Relaxed structures: Pb(111) on Zr-ended Zr2SnC(0001) (211 MAX structure)

The metal film is strained to fit the substrate, and the learned potential PET-MAD placed it. DFT then relaxed the substrate's upper half and the film's two nearest planes, with the rest of the film rigid.

The strained film alone (28 Pb atoms), relaxed in r2SCAN+rVV10:
28
Lattice="1.6828 -8.7439 0 8.4138 -2.9146 0 0 0 35.0628" pbc="T T F"
Pb 6.773 -3.896 20.445
Pb 6.709 -9.695 20.53
Pb 5.055 -6.781 20.506
Pb 8.421 -6.793 20.524
Pb 1.698 -6.69 20.539
Pb 3.443 -3.84 20.467
Pb 1.644 -0.894 20.552
Pb 7.809 -8.584 23.316
Pb 8.251 -5.237 23.324
Pb 5.568 -3.215 23.279
Pb 2.06 -7.813 23.444
Pb 2.476 -4.492 23.375
Pb 3.021 -1.114 23.38
Pb 5.148 -6.531 23.635
Pb 8.529 -10.382 26.496
Pb 5.885 -8.3 26.496
Pb 9.01 -7.051 26.496
Pb 3.241 -6.219 26.496
Pb 6.366 -4.97 26.496
Pb 3.722 -2.888 26.496
Pb 1.077 -0.806 26.496
Pb 6.606 -10.105 29.356
Pb 3.962 -8.023 29.356
Pb 7.087 -6.774 29.356
Pb 1.318 -5.941 29.356
Pb 4.443 -4.692 29.356
Pb 7.568 -3.443 29.356
Pb 1.798 -2.61 29.356

The substrate's slab alone (14 C, 14 Sn and 28 Zr atoms), relaxed in r2SCAN+rVV10:
56
Lattice="1.6828 -8.7439 0 8.4138 -2.9146 0 0 0 35.0628" pbc="T T F"
Sn 6.731 -9.714 5.5
Sn 1.683 -6.799 5.5
Sn 5.048 -6.799 5.5
Sn 8.413 -6.799 5.5
Sn 3.365 -3.885 5.5
Sn 6.731 -3.885 5.5
Sn 1.682 -0.97 5.5
Zr 8.414 -10.687 8.073
Zr 3.366 -7.773 8.073
Zr 6.731 -7.773 8.073
Zr 1.683 -4.858 8.073
Zr 5.048 -4.858 8.073
Zr 8.414 -4.858 8.073
Zr 3.366 -1.943 8.073
C 5.048 -8.744 9.316
C 8.414 -8.744 9.316
C 3.365 -5.829 9.316
C 6.731 -5.829 9.316
C 1.683 -2.914 9.316
C 5.048 -2.914 9.316
C 0 0 9.316
Zr 6.731 -9.715 10.563
Zr 1.683 -6.801 10.563
Zr 5.048 -6.801 10.563
Zr 8.414 -6.801 10.563
Zr 3.365 -3.886 10.563
Zr 6.731 -3.886 10.563
Zr 1.683 -0.971 10.563
Sn 8.414 -10.687 12.969
Sn 3.366 -7.772 12.969
Sn 6.731 -7.772 12.969
Sn 1.683 -4.858 12.969
Sn 5.048 -4.858 12.969
Sn 8.414 -4.858 12.969
Sn 3.366 -1.943 12.969
Zr 6.73 -9.72 15.391
Zr 1.681 -6.805 15.391
Zr 5.047 -6.805 15.391
Zr 8.412 -6.805 15.391
Zr 3.364 -3.89 15.391
Zr 6.73 -3.89 15.391
Zr 1.681 -0.976 15.391
C 5.047 -8.748 16.645
C 8.412 -8.748 16.645
C 3.364 -5.834 16.645
C 6.729 -5.834 16.645
C 1.681 -2.919 16.645
C 5.047 -2.919 16.645
C 8.412 -2.919 16.645
Zr 8.412 -10.691 17.868
Zr 3.364 -7.777 17.868
Zr 6.729 -7.777 17.868
Zr 1.681 -4.862 17.868
Zr 5.047 -4.862 17.868
Zr 8.412 -4.862 17.868
Zr 3.364 -1.947 17.868

The strained film alone (28 Pb atoms), relaxed in r2SCAN+rVV10:
28
Lattice="1.6828 -8.7439 0 8.4138 -2.9146 0 0 0 35.0628" pbc="T T F"
Pb 6.621 -9.912 19.911
Pb 3.977 -7.831 19.911
Pb 7.102 -6.582 19.911
Pb 1.332 -5.749 19.911
Pb 4.458 -4.5 19.911
Pb 7.583 -3.25 19.911
Pb 1.813 -2.418 19.911
Pb 4.703 -9.628 22.723
Pb 7.828 -8.378 22.723
Pb 2.058 -7.546 22.723
Pb 5.183 -6.297 22.723
Pb 8.309 -5.047 22.723
Pb 2.539 -4.215 22.723
Pb 5.664 -2.966 22.723
Pb 8.546 -10.187 25.804
Pb 5.901 -8.105 25.804
Pb 9.026 -6.856 25.804
Pb 3.257 -6.023 25.804
Pb 6.382 -4.774 25.804
Pb 3.738 -2.692 25.804
Pb 1.093 -0.61 25.804
Pb 6.622 -9.909 28.664
Pb 3.978 -7.827 28.664
Pb 7.103 -6.578 28.664
Pb 1.334 -5.745 28.664
Pb 4.459 -4.496 28.664
Pb 7.584 -3.247 28.664
Pb 1.814 -2.414 28.664
